Relaxed structures from a DFT study of the gas-phase ligand exchange NbF5 + TiCl4 → NbClF4 + TiCl3F

They can include metastable forms and fragments. Learned potentials proposed many of the starting structures.

The products' complex (4 Cl, 5 F, 1 Nb and 1 Ti atoms, singlet), relaxed in ωB97X-D3(BJ):
11
pbc="F F F"
Nb -0.964 -1.098 -0.612
F -2.221 -0.068 0.285
F 0.648 -1.722 -1.288
F -0.136 0.704 -0.997
F -1.901 -1.238 -2.167
F 0.271 -0.495 1.013
Ti 1.054 1.228 0.636
Cl 2.719 1.466 -0.706
Cl -0.07 3.053 0.825
Cl 2.078 1.182 2.545
Cl -1.477 -3.011 0.466

An intermediate (4 Cl, 5 F, 1 Nb and 1 Ti atoms, singlet), relaxed in ωB97X-D3(BJ):
11
pbc="F F F"
Nb -1.523 -0.637 0.334
F -3.156 -0.121 -0.299
F -1.105 -1.741 -1.1
F -1.462 0.605 1.714
F -1.95 -2.032 1.441
F -0.416 0.708 -0.648
Ti 1.656 0.714 -0.38
Cl 1.842 0.475 -2.512
Cl 0.934 -1.059 1.002
Cl 1.482 2.774 0.222
Cl 3.697 0.314 0.227
